Relaxed structures from a DFT study of a vacancy of O next to interstitial H in HfZrO4 (Pc); polar orthorhombic phase, Hf and Zr in alternate (001) planes, at a 3-fold site of O

They can include metastable forms, forms that only their symmetry keeps from distorting, and reference structures, such as a clean host or a free molecule. Many lattices were held, and may come from another functional. Learned potentials proposed many of the starting structures, and made any amorphous part.

A supercell with the defect (1 H, 16 Hf, 63 O and 16 Zr atoms, charge -2, net moment 1 μB), relaxed in r2SCAN:
96
Lattice="10.5309 0 -0.0159 -0.0154 5.0511 10.1562 5.2654 -10.1022 -0.008" pbc="T T T"
Hf 8.103 -6.201 0.01
Hf 13.326 -6.197 -0.009
O 9.314 -4.855 1.236
O 6.658 -0.201 1.241
O 4.039 0.203 1.24
O 9.279 0.199 1.235
O 6.662 -5.258 1.254
O 11.93 -5.237 1.254
O 4.028 -4.836 1.258
O 1.398 -0.22 1.271
O 11.188 -7.95 1.797
O 5.934 -2.902 1.797
O 11.192 -2.892 1.819
O 8.573 -2.16 1.808
O 3.306 -2.148 1.823
O 5.902 -7.987 1.902
O 8.572 -7.171 1.879
O 13.785 -7.18 1.865
Zr 5.078 -6.261 2.502
Zr 10.366 -6.245 2.544
Zr 7.73 -3.875 2.506
Zr 12.984 -3.844 2.518
Zr 5.094 -1.182 2.512
Zr 10.364 -1.154 2.514
Zr 2.447 1.19 2.516
Zr 7.715 1.174 2.524
O 6.487 -5.272 3.784
O 11.747 -5.238 3.81
O 3.846 -4.872 3.792
O 9.11 -4.856 3.787
O 1.226 -0.188 3.826
O 6.474 -0.196 3.806
O 3.852 0.181 3.785
O 9.111 0.189 3.799
O 7.166 -2.874 4.309
O 4.539 -2.201 4.33
O 9.811 -2.186 4.35
O 9.811 -7.242 4.383
O 15.077 -7.228 4.369
O 12.453 -2.861 4.363
O 1.93 2.183 4.402
O 7.167 2.178 4.368
Hf 5.417 -3.926 4.971
Hf 8.079 -6.2 5.096
Hf 13.325 -6.237 5.054
Hf 10.695 -3.876 5.067
Hf 2.834 -1.156 5.085
Hf 8.061 -1.185 5.069
Hf 5.414 1.141 5.108
Hf 10.72 1.19 5.068
O 11.966 -5.242 6.323
O 6.633 -5.149 6.314
O 9.367 -4.918 6.265
O 14.573 -4.846 6.282
O 6.702 -0.183 6.328
O 11.936 -0.212 6.329
O 4.001 0.206 6.308
O 9.32 0.208 6.313
H 6.047 -2.766 6.486
O 11.227 -2.895 6.889
O 3.373 -2.21 6.88
O 8.6 -2.15 6.856
O 0.691 2.178 6.903
O 5.934 2.165 6.902
O 3.284 2.905 6.92
O 8.577 2.897 6.889
Zr 10.341 -6.199 7.592
Zr 15.641 -6.187 7.587
Zr 13.014 -3.88 7.589
Zr 10.353 -1.183 7.584
Zr 2.505 1.148 7.61
Zr 7.724 1.173 7.596
Zr 7.472 -3.705 7.716
Zr 5.21 -1.456 7.734
O 6.536 -5.371 8.923
O 11.75 -5.248 8.874
O 14.353 -4.906 8.873
O 9.13 -4.828 8.859
O 6.549 -0.217 8.916
O 11.766 -0.2 8.87
O 3.882 0.178 8.892
O 9.147 0.207 8.866
O 12.453 -2.868 9.436
O 9.818 -2.16 9.44
O 7.163 2.17 9.444
O 4.54 2.864 9.446
O 9.8 2.862 9.447
O 1.937 2.14 9.491
O 7.268 -2.953 9.739
O 4.55 -2.12 9.663
Hf 5.437 -3.899 10.089
Hf 10.675 -3.886 10.103
Hf 5.417 1.141 10.115
Hf 10.71 1.181 10.123
Hf 2.813 3.896 10.122
Hf 8.048 3.864 10.142

A supercell with the defect (1 H, 16 Hf, 63 O and 16 Zr atoms, charge -2, net moment 1 μB), relaxed in HSE06:
96
Lattice="10.5309 0 -0.0159 -0.0154 5.0511 10.1562 5.2654 -10.1022 -0.008" pbc="T T T"
Hf 8.102 -6.2 0.019
Hf 13.323 -6.202 0.002
Hf 8.064 -1.191 -0.006
O 9.325 -4.867 1.242
O 6.667 -0.19 1.246
O 4.048 0.193 1.245
O 9.29 0.187 1.239
O 6.674 -5.244 1.262
O 11.942 -5.222 1.262
O 4.041 -4.849 1.268
O 1.409 -0.207 1.28
O 11.198 -7.934 1.783
O 5.944 -2.885 1.785
O 11.204 -2.875 1.807
O 3.317 -2.163 1.81
O 8.583 -2.177 1.794
O 5.913 -7.97 1.892
O 8.583 -7.186 1.868
O 13.794 -7.195 1.857
Zr 5.076 -6.265 2.513
Zr 7.725 -3.871 2.517
Zr 12.983 -3.839 2.527
Zr 5.089 -1.184 2.519
Zr 10.361 -1.154 2.521
Zr 2.443 1.194 2.526
Zr 7.711 1.175 2.532
Zr 10.36 -6.248 2.552
O 6.467 -5.258 3.788
O 11.732 -5.227 3.812
O 3.832 -4.88 3.8
O 9.091 -4.871 3.785
O 1.206 -0.174 3.829
O 6.456 -0.184 3.805
O 3.833 0.165 3.785
O 9.093 0.174 3.798
O 12.425 -7.914 4.343
O 7.156 -2.865 4.298
O 12.446 -2.849 4.345
O 4.534 -2.21 4.318
O 9.802 -2.199 4.333
O 7.188 -7.91 4.381
O 9.802 -7.255 4.366
O 15.07 -7.238 4.356
Hf 5.41 -3.926 4.981
Hf 8.083 -6.207 5.106
Hf 13.324 -6.245 5.064
Hf 10.698 -3.871 5.073
Hf 2.836 -1.16 5.095
Hf 8.061 -1.192 5.077
Hf 5.414 1.145 5.116
Hf 10.72 1.196 5.08
O 11.986 -5.229 6.331
O 6.645 -5.134 6.322
O 9.398 -4.949 6.256
O 14.587 -4.866 6.289
O 6.719 -0.166 6.328
O 11.951 -0.2 6.337
O 4.011 0.196 6.312
O 9.336 0.193 6.319
H 6.067 -2.738 6.479
O 8.611 -2.166 6.844
O 11.24 -2.879 6.874
O 3.387 -2.231 6.867
O 0.703 2.194 6.893
O 5.947 2.179 6.887
O 3.297 2.888 6.909
O 8.59 2.879 6.877
Zr 10.343 -6.204 7.603
Zr 15.644 -6.189 7.596
Zr 13.015 -3.879 7.598
Zr 10.352 -1.186 7.593
Zr 2.506 1.148 7.621
Zr 7.723 1.175 7.604
Zr 7.455 -3.688 7.726
Zr 5.208 -1.464 7.747
O 6.528 -5.359 8.929
O 11.74 -5.236 8.875
O 14.344 -4.915 8.873
O 9.12 -4.839 8.859
O 6.536 -0.206 8.921
O 11.753 -0.19 8.874
O 3.866 0.172 8.901
O 9.134 0.198 8.867
O 12.445 -2.858 9.418
O 9.81 -2.167 9.426
O 7.154 2.181 9.427
O 4.53 2.854 9.431
O 9.794 2.854 9.431
O 1.927 2.151 9.474
O 7.263 -2.941 9.734
O 4.537 -2.126 9.653
Hf 5.437 -3.89 10.093
Hf 10.671 -3.882 10.109
Hf 5.414 1.145 10.125
Hf 10.71 1.188 10.131
Hf 2.81 3.896 10.126

A supercell with the defect (1 H, 16 Hf, 63 O and 16 Zr atoms, charge -2, net moment 1 μB), relaxed in PBEsol:
96
Lattice="10.5309 0 -0.0159 -0.0154 5.0511 10.1562 5.2654 -10.1022 -0.008" pbc="T T T"
Hf 8.101 -6.204 0.002
Hf 13.329 -6.199 -0.011
Hf 8.066 -1.192 -0.009
O 9.314 -4.857 1.244
O 9.284 0.198 1.247
O 6.663 -5.256 1.26
O 11.93 -5.239 1.262
O 4.03 -4.84 1.264
O 1.398 -0.219 1.281
O 6.661 -0.2 1.254
O 4.041 0.199 1.252
O 11.194 -7.947 1.796
O 5.941 -2.897 1.793
O 11.197 -2.887 1.815
O 3.313 -2.155 1.823
O 8.579 -2.166 1.807
O 5.912 -7.974 1.877
O 8.577 -7.181 1.866
O 13.794 -7.189 1.852
Zr 5.076 -6.259 2.502
Zr 10.362 -6.244 2.539
Zr 7.727 -3.878 2.506
Zr 12.979 -3.847 2.517
Zr 5.094 -1.182 2.517
Zr 10.359 -1.153 2.518
Zr 2.441 1.19 2.518
Zr 7.714 1.173 2.528
O 6.485 -5.271 3.788
O 11.745 -5.239 3.813
O 3.843 -4.87 3.794
O 9.109 -4.859 3.791
O 1.219 -0.185 3.832
O 6.47 -0.197 3.814
O 3.847 0.183 3.793
O 9.105 0.186 3.808
O 7.165 -2.877 4.304
O 4.54 -2.198 4.328
O 9.808 -2.187 4.347
O 7.191 -7.917 4.38
O 12.432 -7.926 4.354
O 9.809 -7.241 4.374
O 15.074 -7.228 4.355
O 12.45 -2.862 4.353
Hf 5.418 -3.923 4.974
Hf 8.081 -6.203 5.092
Hf 13.325 -6.236 5.054
Hf 10.695 -3.877 5.066
Hf 2.83 -1.156 5.083
Hf 8.058 -1.19 5.077
Hf 5.416 1.143 5.108
Hf 10.718 1.194 5.073
O 6.633 -5.151 6.319
O 11.96 -5.242 6.332
O 9.357 -4.909 6.279
O 14.564 -4.841 6.284
O 6.702 -0.179 6.341
O 11.939 -0.205 6.337
O 4.012 0.191 6.326
O 9.322 0.207 6.325
H 6.072 -2.753 6.512
O 11.231 -2.89 6.884
O 3.367 -2.212 6.873
O 8.6 -2.153 6.865
O 0.7 2.192 6.897
O 5.941 2.171 6.898
O 3.296 2.898 6.909
O 8.586 2.897 6.882
Zr 10.343 -6.198 7.592
Zr 15.638 -6.166 7.589
Zr 13.012 -3.879 7.592
Zr 10.352 -1.183 7.587
Zr 2.494 1.155 7.612
Zr 7.726 1.177 7.597
Zr 7.493 -3.731 7.706
Zr 5.178 -1.415 7.717
O 6.544 -5.379 8.933
O 11.75 -5.249 8.88
O 14.35 -4.905 8.884
O 9.13 -4.829 8.864
O 6.541 -0.213 8.915
O 11.763 -0.2 8.874
O 3.883 0.179 8.892
O 9.143 0.206 8.872
O 12.45 -2.87 9.43
O 9.819 -2.161 9.435
O 7.165 2.168 9.438
O 4.542 2.865 9.437
O 9.801 2.864 9.442
O 1.941 2.135 9.485
O 4.546 -2.127 9.629
O 7.257 -2.947 9.699
Hf 5.438 -3.903 10.086
Hf 10.679 -3.886 10.108
Hf 5.42 1.14 10.115
Hf 10.709 1.182 10.124
Hf 2.819 3.893 10.129

A supercell with the defect (1 H, 16 Hf, 63 O and 16 Zr atoms, charge -2, net moment 1 μB), relaxed in RPBE:
96
Lattice="10.5309 0 -0.0159 -0.0154 5.0511 10.1562 5.2654 -10.1022 -0.008" pbc="T T T"
Hf 8.101 -6.205 -0.004
Hf 13.328 -6.195 -0.021
O 6.646 -5.272 1.249
O 11.914 -5.252 1.25
O 9.298 -4.844 1.233
O 6.645 -0.212 1.24
O 4.028 0.213 1.238
O 9.266 0.213 1.233
O 4.012 -4.822 1.253
O 1.383 -0.235 1.264
O 11.178 -7.961 1.818
O 5.924 -2.913 1.815
O 11.179 -2.904 1.84
O 3.296 -2.136 1.848
O 8.562 -2.15 1.829
O 5.893 -7.998 1.919
O 8.56 -7.162 1.896
O 13.776 -7.17 1.881
Zr 5.077 -6.257 2.492
Zr 10.362 -6.241 2.533
Zr 7.725 -3.88 2.495
Zr 12.979 -3.848 2.509
Zr 5.094 -1.179 2.505
Zr 10.359 -1.151 2.506
Zr 2.444 1.186 2.503
Zr 7.715 1.17 2.515
O 6.499 -5.286 3.777
O 11.757 -5.253 3.801
O 3.855 -4.857 3.781
O 9.122 -4.84 3.78
O 1.239 -0.203 3.815
O 6.487 -0.21 3.799
O 3.864 0.2 3.775
O 9.123 0.205 3.792
O 7.185 -2.893 4.323
O 9.828 -7.219 4.398
O 15.095 -7.205 4.382
O 12.47 -2.882 4.378
O 4.563 -2.174 4.353
O 9.828 -2.162 4.369
O 1.948 2.164 4.413
O 7.185 2.155 4.387
Hf 13.324 -6.236 5.046
Hf 5.421 -3.921 4.969
Hf 8.078 -6.198 5.087
Hf 10.692 -3.877 5.06
Hf 2.834 -1.152 5.074
Hf 8.058 -1.184 5.064
Hf 5.412 1.14 5.1
Hf 10.72 1.189 5.057
O 11.946 -5.254 6.321
O 6.619 -5.16 6.313
O 9.338 -4.889 6.275
O 14.558 -4.827 6.28
O 6.675 -0.208 6.334
O 11.918 -0.225 6.324
O 3.982 0.223 6.304
O 9.299 0.224 6.309
H 6.063 -2.776 6.501
O 11.22 -2.903 6.911
O 3.37 -2.199 6.898
O 8.589 -2.141 6.88
O 0.682 2.169 6.919
O 5.922 2.154 6.922
O 3.273 2.919 6.939
O 8.566 2.909 6.908
Zr 10.335 -6.192 7.58
Zr 15.636 -6.18 7.576
Zr 13.012 -3.881 7.58
Zr 10.347 -1.178 7.573
Zr 2.499 1.145 7.598
Zr 7.716 1.169 7.583
Zr 7.475 -3.718 7.704
Zr 5.216 -1.467 7.723
O 9.136 -4.814 8.848
O 6.545 -5.386 8.908
O 11.758 -5.264 8.866
O 14.358 -4.895 8.867
O 6.556 -0.233 8.903
O 11.775 -0.213 8.859
O 3.894 0.183 8.873
O 9.154 0.221 8.856
O 12.474 -2.888 9.452
O 9.838 -2.14 9.454
O 1.957 2.119 9.509
O 7.182 2.145 9.458
O 4.56 2.882 9.458
O 9.818 2.882 9.463
O 7.288 -2.979 9.743
O 4.576 -2.103 9.672
Hf 5.436 -3.904 10.077
Hf 10.678 -3.887 10.096
Hf 5.415 1.136 10.103
Hf 10.708 1.179 10.114
Hf 2.817 3.894 10.117
Hf 8.047 3.861 10.135
